Relaxed structures from a DFT study of Al on Ge's site in GeO2 (P3121)

They can include metastable forms, forms that only their symmetry keeps from distorting, and reference structures, such as a clean host or a free molecule. Many lattices were held, and may come from another functional. Learned potentials proposed many of the starting structures, and made any amorphous part.

The perfect crystal (42 Ge and 84 O atoms), relaxed in r2SCAN with the lattice held:
126
Lattice="-2.4936 4.3191 -11.3491 12.4682 -4.3191 0 -9.9746 -8.6383 0" pbc="T T T"
O -9.222 -4.707 -10.848
O -4.235 -4.706 -10.848
O 0.752 -4.706 -10.848
O -6.729 -0.387 -10.848
O -1.742 -0.387 -10.848
O 3.245 -0.388 -10.848
O 8.233 -0.387 -10.847
O -3.781 -7.323 -9.959
O 1.207 -7.324 -9.959
O -6.274 -3.005 -9.959
O -1.287 -3.005 -9.959
O 3.7 -3.005 -9.959
O -3.781 1.315 -9.959
O 1.206 1.315 -9.959
Ge -10.223 -4.32 -9.458
Ge -5.234 -4.319 -9.458
Ge -0.248 -4.32 -9.457
Ge 4.739 -4.32 -9.458
Ge -2.742 0 -9.457
Ge 2.245 0 -9.458
Ge 7.233 0 -9.457
O -6.274 -5.634 -8.957
O -1.287 -5.635 -8.957
O 3.7 -5.635 -8.956
O -3.78 -1.315 -8.956
O 1.207 -1.315 -8.956
O 6.194 -1.315 -8.957
O -1.287 3.004 -8.957
O -1.743 -8.25 -8.067
O -9.224 -3.932 -8.067
O -4.236 -3.932 -8.067
O 0.751 -3.931 -8.067
O 5.738 -3.932 -8.067
O -1.742 0.389 -8.067
O 3.244 0.387 -8.068
Ge -6.111 -6.694 -7.567
Ge -1.123 -6.693 -7.566
Ge 3.865 -6.695 -7.566
Ge -3.617 -2.374 -7.566
Ge 1.371 -2.374 -7.566
Ge 6.358 -2.375 -7.567
Ge -1.123 1.946 -7.566
O -4.453 -6.936 -7.065
O 0.536 -6.935 -7.064
O -6.945 -2.617 -7.064
O -1.958 -2.617 -7.065
O 3.029 -2.616 -7.064
O 8.016 -2.616 -7.065
O 0.535 1.703 -7.064
O 0.535 -10.34 -6.175
O -6.945 -6.021 -6.177
O -1.958 -6.021 -6.176
O 3.029 -6.021 -6.176
O -4.452 -1.702 -6.176
O 0.536 -1.702 -6.176
O 5.523 -1.702 -6.176
Ge -8.603 -6.264 -5.675
Ge -3.617 -6.264 -5.675
Ge 1.371 -6.263 -5.675
Ge 6.358 -6.264 -5.674
Ge -1.123 -1.945 -5.675
Ge 3.865 -1.945 -5.674
Ge 8.852 -1.945 -5.674
O -1.742 -9.026 -5.173
O 3.246 -9.025 -5.174
O -4.235 -4.706 -5.173
O 0.752 -4.706 -5.173
O 5.739 -4.707 -5.173
O -1.742 -0.388 -5.173
O 3.245 -0.387 -5.173
O -8.768 -7.323 -4.285
O -3.78 -7.324 -4.285
O 1.207 -7.324 -4.285
O -6.274 -3.005 -4.285
O -1.287 -3.005 -4.285
O 3.7 -3.004 -4.284
O 8.687 -3.004 -4.284
Ge -2.742 -8.639 -3.784
Ge 2.246 -8.638 -3.783
Ge -5.235 -4.32 -3.783
Ge -0.248 -4.32 -3.783
Ge 4.739 -4.319 -3.783
Ge 9.726 -4.319 -3.783
Ge 2.245 0 -3.783
O 1.207 -9.954 -3.283
O -6.274 -5.635 -3.282
O -1.287 -5.635 -3.282
O 3.701 -5.634 -3.282
O 8.688 -5.635 -3.282
O 1.207 -1.315 -3.282
O 6.194 -1.315 -3.282
O -6.73 -8.25 -2.393
O -1.743 -8.251 -2.393
O 3.245 -8.251 -2.393
O -4.236 -3.931 -2.392
O 0.751 -3.932 -2.393
O 5.739 -3.931 -2.392
O 10.725 -3.932 -2.393
Ge 1.37 -11.013 -1.892
Ge -6.11 -6.693 -1.891
Ge -1.123 -6.695 -1.891
Ge 3.864 -6.693 -1.891
Ge -3.617 -2.374 -1.891
Ge 1.37 -2.375 -1.892
Ge 6.358 -2.373 -1.891
O 3.028 -11.255 -1.39
O -4.452 -6.935 -1.39
O 0.536 -6.936 -1.39
O 5.523 -6.936 -1.39
O -1.958 -2.616 -1.39
O 3.029 -2.616 -1.39
O 8.016 -2.616 -1.39
O -4.452 -10.34 -0.501
O 0.536 -10.34 -0.502
O -6.946 -6.021 -0.501
O -1.958 -6.021 -0.502
O 3.029 -6.021 -0.501
O 8.017 -6.021 -0.501
O 0.536 -1.702 -0.502
Ge -1.122 -10.583 0
Ge 3.864 -10.583 0
Ge -3.616 -6.263 0
Ge 1.371 -6.264 0
Ge 6.358 -6.264 0
Ge -1.122 -1.945 0.001
Ge 3.864 -1.945 0
